Relaxed structures: P63/mmc Ti2InN(0001) on P63/mmc SrIn2P2(0001)

7 cells of Ti2InN(0001) on 4 of SrIn2P2(0001), with [1-540] along [11-20]; the film is strained by +1.3% and +1.3% in the plane and −0.8% along its normal. The learned potential PET-MAD placed the film on the substrate, for up to three pairs of terminations. DFT then relaxed up to 6 Å on each side of the interface, with the rest of the substrate held and the rest of the film rigid, and the same atoms of each slab alone.

The interface (38 In, 14 N, 24 P, 12 Sr and 28 Ti atoms), relaxed in r2SCAN+rVV10:
116
Lattice="8.2152 0 0 -4.1076 7.1145 0 0 0 51.2" pbc="T T F"
In 2.053 1.188 6.553
In 6.161 1.188 6.553
In 0 4.745 6.553
In 4.107 4.745 6.553
P 0 2.374 7.765
P 4.108 2.374 7.765
P -2.054 5.932 7.765
P 2.054 5.932 7.765
Sr 0 0.002 9.692
Sr 4.108 0.002 9.692
Sr -2.054 3.559 9.692
Sr 2.054 3.559 9.692
P 2.054 1.186 11.675
P 6.161 1.186 11.675
P 0 4.743 11.675
P 4.108 4.743 11.675
In 0 2.372 12.81
In 4.108 2.372 12.81
In -2.054 5.929 12.81
In 2.054 5.929 12.81
In 0 2.372 15.589
In 4.108 2.372 15.589
In -2.054 5.929 15.589
In 2.054 5.929 15.589
P 2.054 1.186 16.723
P 6.161 1.186 16.723
P 0 4.743 16.723
P 4.108 4.743 16.723
Sr 0 0 18.669
Sr 4.108 0 18.669
Sr -2.054 3.557 18.669
Sr 2.054 3.557 18.669
P 0 2.372 20.615
P 4.108 2.372 20.615
P -2.054 5.929 20.615
P 2.054 5.929 20.615
In 2.054 1.186 21.75
In 6.161 1.186 21.75
In 0 4.743 21.75
In 4.108 4.743 21.75
In 2.054 1.186 24.529
In 6.161 1.186 24.529
In 0 4.743 24.529
In 4.108 4.743 24.529
P 0 2.372 25.663
P 4.108 2.372 25.663
P -2.054 5.929 25.663
P 2.054 5.929 25.663
Sr 0.022 0.015 27.599
Sr 4.097 0.002 27.627
Sr 6.146 3.522 27.6
Sr 2.012 3.582 27.603
P 2.077 1.271 29.546
P 4.09 4.746 29.478
P 6.192 1.106 29.556
P -0.125 4.75 29.557
In -0.013 2.371 30.749
In 4.255 2.436 30.72
In 2.006 5.751 30.717
In -2.215 6.047 30.719
Ti 4.122 4.744 33.079
Ti 0.603 0.695 33.223
Ti 6.486 2.697 33.234
Ti 1.161 3.706 33.234
Ti 3.501 1.645 33.297
Ti -1.099 5.738 33.281
Ti 1.75 6.826 33.286
N 2.344 0.286 34.314
N 5.286 1.389 34.318
N 0.014 2.358 34.338
N 2.95 3.392 34.258
N -2.339 4.385 34.255
N 0.649 5.409 34.316
N 3.552 6.422 34.253
Ti 7.06 0.998 35.382
Ti 1.781 2.014 35.38
Ti 4.704 3.073 35.352
Ti -0.567 4.056 35.381
Ti 2.4 5.057 35.352
Ti -2.939 6.058 35.351
Ti 0.027 7.097 35.399
In 0.603 0.667 37.75
In 3.537 1.683 37.75
In 6.471 2.7 37.75
In 1.19 3.716 37.75
In 4.124 4.732 37.75
In -1.157 5.749 37.75
In 1.777 6.765 37.75
Ti 7.055 0.999 40.096
Ti 1.774 2.016 40.096
Ti 4.708 3.032 40.096
Ti -0.573 4.048 40.096
Ti 2.361 5.065 40.096
Ti -2.921 6.081 40.096
Ti 0.014 7.098 40.096
N 2.36 0.321 41.176
N 5.294 1.337 41.176
N 0.013 2.354 41.176
N 2.947 3.37 41.176
N -2.334 4.387 41.176
N 0.6 5.403 41.176
N 3.534 6.419 41.176
Ti 0.601 0.658 42.264
Ti 3.535 1.674 42.264
Ti 6.469 2.69 42.264
Ti 1.188 3.707 42.264
Ti 4.122 4.723 42.264
Ti -1.16 5.739 42.264
Ti 1.774 6.756 42.264
In 7.062 0.983 44.709
In 1.781 1.999 44.709
In 4.715 3.015 44.709
In -0.567 4.032 44.709
In 2.367 5.048 44.709
In -2.914 6.064 44.709
In 0.02 7.081 44.709

The strained slab of P63/mmc Ti2InN(0001) alone (14 In, 14 N and 28 Ti atoms), relaxed in r2SCAN+rVV10:
56
Lattice="8.2152 0 0 -4.1076 7.1145 0 0 0 25.6" pbc="T T F"
Ti 0.589 0.678 7.022
Ti 3.523 1.694 7.022
Ti 6.457 2.71 7.022
Ti 1.176 3.727 7.022
Ti 4.11 4.743 7.022
Ti -1.171 5.759 7.022
Ti 1.763 6.776 7.022
N 2.356 0.331 8.099
N 5.29 1.347 8.099
N 0.009 2.363 8.099
N 2.943 3.38 8.099
N -2.338 4.396 8.099
N 0.596 5.412 8.099
N 3.53 6.429 8.099
Ti 7.054 1.006 9.19
Ti 1.773 2.022 9.19
Ti 4.707 3.039 9.19
Ti -0.574 4.055 9.19
Ti 2.36 5.072 9.19
Ti -2.921 6.088 9.19
Ti 0.013 7.104 9.19
In 0.594 0.673 11.567
In 3.528 1.689 11.567
In 6.462 2.706 11.567
In 1.181 3.722 11.567
In 4.115 4.738 11.567
In -1.167 5.755 11.567
In 1.767 6.771 11.567
Ti 7.046 1.005 13.913
Ti 1.765 2.022 13.913
Ti 4.699 3.038 13.913
Ti -0.583 4.054 13.913
Ti 2.352 5.071 13.913
Ti -2.93 6.087 13.913
Ti 0.004 7.103 13.913
N 2.351 0.327 14.993
N 5.285 1.343 14.993
N 0.004 2.36 14.993
N 2.938 3.376 14.993
N -2.343 4.393 14.993
N 0.59 5.409 14.993
N 3.525 6.425 14.993
Ti 0.592 0.663 16.082
Ti 3.526 1.68 16.082
Ti 6.46 2.696 16.082
Ti 1.178 3.713 16.082
Ti 4.112 4.729 16.082
Ti -1.169 5.745 16.082
Ti 1.765 6.762 16.082
In 7.053 0.989 18.527
In 1.772 2.005 18.527
In 4.705 3.021 18.527
In -0.576 4.038 18.527
In 2.358 5.054 18.527
In -2.923 6.07 18.527
In 0.011 7.087 18.527

The interface (38 In, 14 N, 24 P, 12 Sr and 28 Ti atoms), relaxed in r2SCAN+rVV10:
116
Lattice="8.2152 0 0 -4.1076 7.1145 0 0 0 51.84" pbc="T T F"
In 2.053 1.188 6.782
In 6.161 1.188 6.782
In 0 4.745 6.782
In 4.107 4.745 6.782
P 0 2.374 7.994
P 4.108 2.374 7.994
P -2.054 5.932 7.994
P 2.054 5.932 7.994
Sr 0 0.002 9.921
Sr 4.108 0.002 9.921
Sr -2.054 3.559 9.921
Sr 2.054 3.559 9.921
P 2.054 1.186 11.904
P 6.161 1.186 11.904
P 0 4.743 11.904
P 4.108 4.743 11.904
In 0 2.372 13.038
In 4.108 2.372 13.038
In -2.054 5.929 13.038
In 2.054 5.929 13.038
In 0 2.372 15.817
In 4.108 2.372 15.817
In -2.054 5.929 15.817
In 2.054 5.929 15.817
P 2.054 1.186 16.952
P 6.161 1.186 16.952
P 0 4.743 16.952
P 4.108 4.743 16.952
Sr 0 0 18.898
Sr 4.108 0 18.898
Sr -2.054 3.557 18.898
Sr 2.054 3.557 18.898
P 0 2.372 20.844
P 4.108 2.372 20.844
P -2.054 5.929 20.844
P 2.054 5.929 20.844
In 2.054 1.186 21.978
In 6.161 1.186 21.978
In 0 4.743 21.978
In 4.108 4.743 21.978
In 2.054 1.186 24.757
In 6.161 1.186 24.757
In 0 4.743 24.757
In 4.108 4.743 24.757
P 0 2.372 25.892
P 4.108 2.372 25.892
P -2.054 5.929 25.892
P 2.054 5.929 25.892
Sr 4.092 0.004 27.839
Sr 8.202 0.007 27.818
Sr -2.029 3.562 27.847
Sr 2.061 3.597 27.839
P 2.024 1.233 29.69
P 6.09 1.211 29.786
P 4.171 4.745 29.773
P 0.042 4.785 29.926
In -0.025 2.336 30.883
In -2.052 6.019 30.938
In 4.016 2.395 31.009
In 2.188 5.98 30.953
In -0.311 1.914 33.633
In 3.178 5.982 33.635
In -2.056 6.95 33.626
In 4.953 0.903 33.711
In 2.661 2.919 33.656
In 5.585 3.939 33.725
In 0.309 4.941 33.756
Ti 6.75 0.562 36.026
Ti 1.486 1.569 36.022
Ti -3.224 5.619 36.037
Ti 4.414 2.59 36.099
Ti -0.882 3.618 36.068
Ti 2.051 4.608 36.062
Ti -0.277 6.649 36.05
N 0.303 0.213 37.111
N 3.241 1.223 37.137
N 6.176 2.243 37.148
N 0.894 3.252 37.139
N 3.825 4.279 37.143
N -1.46 5.293 37.149
N 1.48 6.311 37.139
Ti 5.004 0.877 38.226
Ti -0.277 1.892 38.212
Ti 2.649 2.909 38.224
Ti 5.586 3.934 38.233
Ti 0.307 4.948 38.23
Ti 3.244 5.968 38.209
Ti -2.046 6.984 38.208
In 6.765 0.548 40.587
In 1.484 1.565 40.587
In 4.418 2.581 40.587
In -0.864 3.597 40.587
In 2.07 4.614 40.587
In -3.211 5.63 40.587
In -0.277 6.646 40.587
Ti 5.005 0.884 42.938
Ti -0.276 1.901 42.938
Ti 2.658 2.917 42.938
Ti 5.592 3.933 42.938
Ti 0.311 4.95 42.938
Ti 3.245 5.966 42.938
Ti -2.036 6.982 42.938
N 0.309 0.206 44
N 3.243 1.223 44
N 6.177 2.239 44
N 0.896 3.256 44
N 3.83 4.272 44
N -1.451 5.288 44
N 1.483 6.305 44
Ti 6.767 0.545 45.078
Ti 1.486 1.561 45.078
Ti 4.42 2.577 45.078
Ti -0.861 3.594 45.078
Ti 2.073 4.61 45.078
Ti -3.208 5.626 45.078
Ti -0.274 6.643 45.078

The strained slab of P63/mmc Ti2InN(0001) alone (14 In, 14 N and 28 Ti atoms), relaxed in r2SCAN+rVV10:
56
Lattice="8.2152 0 0 -4.1076 7.1145 0 0 0 25.6" pbc="T T F"
In 4.997 0.909 7.104
In -0.284 1.925 7.104
In 2.65 2.941 7.104
In 5.584 3.958 7.104
In 0.303 4.974 7.104
In 3.237 5.99 7.104
In -2.044 7.007 7.104
Ti 6.77 0.578 9.506
Ti 1.489 1.594 9.506
Ti 4.423 2.61 9.506
Ti -0.858 3.627 9.506
Ti 2.076 4.643 9.506
Ti -3.205 5.66 9.506
Ti -0.271 6.676 9.506
N 0.313 0.242 10.594
N 3.247 1.258 10.594
N 6.181 2.274 10.594
N 0.9 3.291 10.594
N 3.834 4.307 10.594
N -1.447 5.324 10.594
N 1.487 6.34 10.594
Ti 5.006 0.918 11.661
Ti -0.276 1.934 11.661
Ti 2.659 2.951 11.661
Ti 5.593 3.967 11.661
Ti 0.311 4.984 11.661
Ti 3.245 6 11.661
Ti -2.036 7.016 11.661
In 6.774 0.583 14.033
In 1.493 1.599 14.033
In 4.427 2.615 14.033
In -0.854 3.632 14.033
In 2.08 4.648 14.033
In -3.201 5.665 14.033
In -0.268 6.681 14.033
Ti 5.014 0.919 16.384
Ti -0.267 1.935 16.384
Ti 2.667 2.951 16.384
Ti 5.601 3.968 16.384
Ti 0.32 4.984 16.384
Ti 3.254 6 16.384
Ti -2.027 7.017 16.384
N 0.318 0.241 17.447
N 3.252 1.257 17.447
N 6.186 2.273 17.447
N 0.905 3.29 17.447
N 3.839 4.306 17.447
N -1.442 5.323 17.447
N 1.492 6.339 17.447
Ti 6.776 0.579 18.525
Ti 1.495 1.595 18.525
Ti 4.429 2.612 18.525
Ti -0.852 3.628 18.525
Ti 2.082 4.644 18.525
Ti -3.199 5.661 18.525
Ti -0.265 6.677 18.525
